Relaxed structures from a DFT study of Si on C's site next to interstitial F in SiC (P63mc); 4H polytype, on the C site with 4 Si at 1.88 to 1.90 Å

They can include metastable forms, forms that only their symmetry keeps from distorting, and reference structures, such as a clean host or a free molecule. Many lattices were held, and may come from another functional. Learned potentials proposed many of the starting structures, and made any amorphous part.

A supercell with the defect (79 C, 1 F and 81 Si atoms, charge -1), relaxed in r2SCAN:
161
Lattice="-6.1558 10.6622 0 7.6948 -2.6655 -10.0772 -12.3116 -5.3311 0" pbc="T T T"
Si 0.005 -5.335 -10.055
Si -4.62 -2.669 -10.069
Si -1.538 -2.673 -10.067
Si 1.539 -2.667 -10.073
Si -6.167 0 -10.064
Si -3.083 0.001 -10.065
Si 0.004 -0.002 -10.071
Si 3.088 -0.002 -10.069
Si -4.616 2.676 -10.065
Si -1.534 2.665 -10.072
Si 1.549 2.663 -10.073
Si -3.076 5.333 -10.074
C -9.235 -0.077 -8.284
C -10.854 2.643 -8.304
C -7.614 2.646 -8.297
C -6.155 -5.338 -8.193
C -3.083 -5.249 -8.24
C -7.692 -2.678 -8.193
C -4.628 -2.656 -8.183
C -1.534 -2.654 -8.182
C 1.536 -2.664 -8.188
C 4.602 -2.663 -8.197
C -6.161 -0.006 -8.175
C -3.081 0.002 -8.179
C 0 -0.001 -8.186
C 3.08 -0.005 -8.186
C -4.598 2.675 -8.182
C -1.532 2.664 -8.186
C 1.54 2.655 -8.189
C -6.15 5.331 -8.177
C -3.072 5.334 -8.187
C 0.001 5.32 -8.187
Si -9.235 1.734 -7.824
Si -6.157 -3.569 -7.558
Si -0.001 -3.557 -7.555
Si -3.082 -3.537 -7.57
Si -7.705 -0.903 -7.565
Si -4.625 -0.889 -7.552
Si -1.539 -0.887 -7.556
Si 1.539 -0.889 -7.559
Si 4.623 -0.887 -7.558
Si -6.142 1.781 -7.571
Si -3.07 1.78 -7.556
Si 0.003 1.771 -7.559
Si 3.08 1.771 -7.56
Si -1.535 4.441 -7.559
Si 1.545 4.429 -7.567
Si -3.084 7.112 -7.561
Si -0.014 7.107 -7.58
Si -4.587 -6.238 -7.547
Si -7.727 4.429 -7.545
Si -4.616 4.451 -7.55
F -9.234 3.582 -6.865
C -7.718 -6.213 -5.658
C -9.235 -3.559 -5.664
C -6.165 -3.546 -5.66
C -3.084 -3.545 -5.667
C -10.81 -0.962 -5.665
C -7.667 -0.947 -5.664
C -4.62 -0.886 -5.66
C -1.548 -0.894 -5.664
C 1.534 -0.878 -5.666
C -0.008 1.75 -5.666
C -12.393 1.782 -5.671
C -6.071 1.787 -5.663
C -3.047 1.777 -5.663
C -1.53 4.443 -5.666
C -4.589 4.454 -5.653
C -6.144 7.145 -5.66
C -3.104 7.113 -5.666
Si -9.235 1.721 -5.641
C -10.875 4.541 -5.611
C -7.59 4.552 -5.611
Si -6.208 -5.288 -5.008
Si -7.683 -2.688 -5.039
Si -4.621 -2.665 -5.041
Si -1.547 -2.668 -5.046
Si -12.308 0.005 -5.043
Si -6.157 0.007 -5.041
Si -3.08 -0.001 -5.045
Si -0.013 -0.013 -5.045
Si 3.067 0.003 -5.04
Si 1.519 2.622 -5.039
Si -4.565 2.673 -5.038
Si -1.523 2.666 -5.046
Si -9.235 5.343 -5.024
Si -3.061 5.337 -5.042
Si -6.097 5.39 -5.011
Si -4.622 8.015 -5.045
Si -1.583 8.002 -5.042
Si -9.239 -0.27 -4.907
Si -10.983 2.793 -4.944
Si -7.483 2.798 -4.945
C -9.237 -5.329 -3.152
C -12.307 0.002 -3.152
C -6.159 0.001 -3.15
C -3.084 -0.003 -3.16
C -0.008 -0.007 -3.16
C -1.533 2.668 -3.163
C -3.063 5.332 -3.156
C -7.701 7.991 -3.158
C -4.616 7.997 -3.161
C -10.774 -2.676 -3.147
C -7.696 -2.668 -3.149
C -4.62 -2.666 -3.149
C -13.856 2.669 -3.149
C -10.813 2.684 -3.072
C -7.654 2.686 -3.074
C -4.602 2.671 -3.144
C -12.329 5.34 -3.123
C -9.233 5.335 -3.134
C -6.133 5.343 -3.128
C -9.236 -0.057 -3.049
Si -10.78 -4.449 -2.522
Si -7.695 -4.434 -2.512
Si -12.31 -1.778 -2.522
Si -9.232 -1.814 -2.466
Si -6.158 -1.778 -2.516
Si -3.079 -1.779 -2.523
Si -13.845 0.893 -2.518
Si -10.777 0.884 -2.498
Si -7.69 0.885 -2.501
Si -4.617 0.891 -2.521
Si -1.548 0.892 -2.539
Si -15.393 3.553 -2.529
Si -12.337 3.569 -2.471
Si -9.233 3.559 -2.505
Si -6.125 3.568 -2.477
Si -3.065 3.556 -2.519
Si -10.776 6.221 -2.51
Si -7.687 6.219 -2.514
Si -4.6 6.217 -2.524
Si -6.161 8.876 -2.537
C -1.56 0.897 -0.663
C -4.605 6.194 -0.651
C -6.158 8.869 -0.657
C -10.777 -4.445 -0.637
C -12.316 -1.774 -0.636
C -9.226 -1.795 -0.598
C -6.154 -1.776 -0.621
C -13.847 0.89 -0.622
C -10.774 0.886 -0.606
C -7.694 0.886 -0.611
C -4.621 0.889 -0.628
C -15.39 3.544 -0.65
C -12.326 3.563 -0.589
C -9.234 3.553 -0.61
C -6.14 3.555 -0.597
C -3.071 3.551 -0.628
C -13.834 6.233 -0.641
C -10.767 6.221 -0.617
C -7.688 6.215 -0.62
C -9.231 8.884 -0.626
Si -0.033 -0.002 -0.058
Si -4.616 7.962 -0.056
Si -10.778 -2.658 -0.003
Si -3.082 0.004 -0.008
Si -1.536 2.661 0
Si -15.363 5.333 -0.048
Si -3.072 5.323 -0.003
Si -7.69 7.994 -0.002
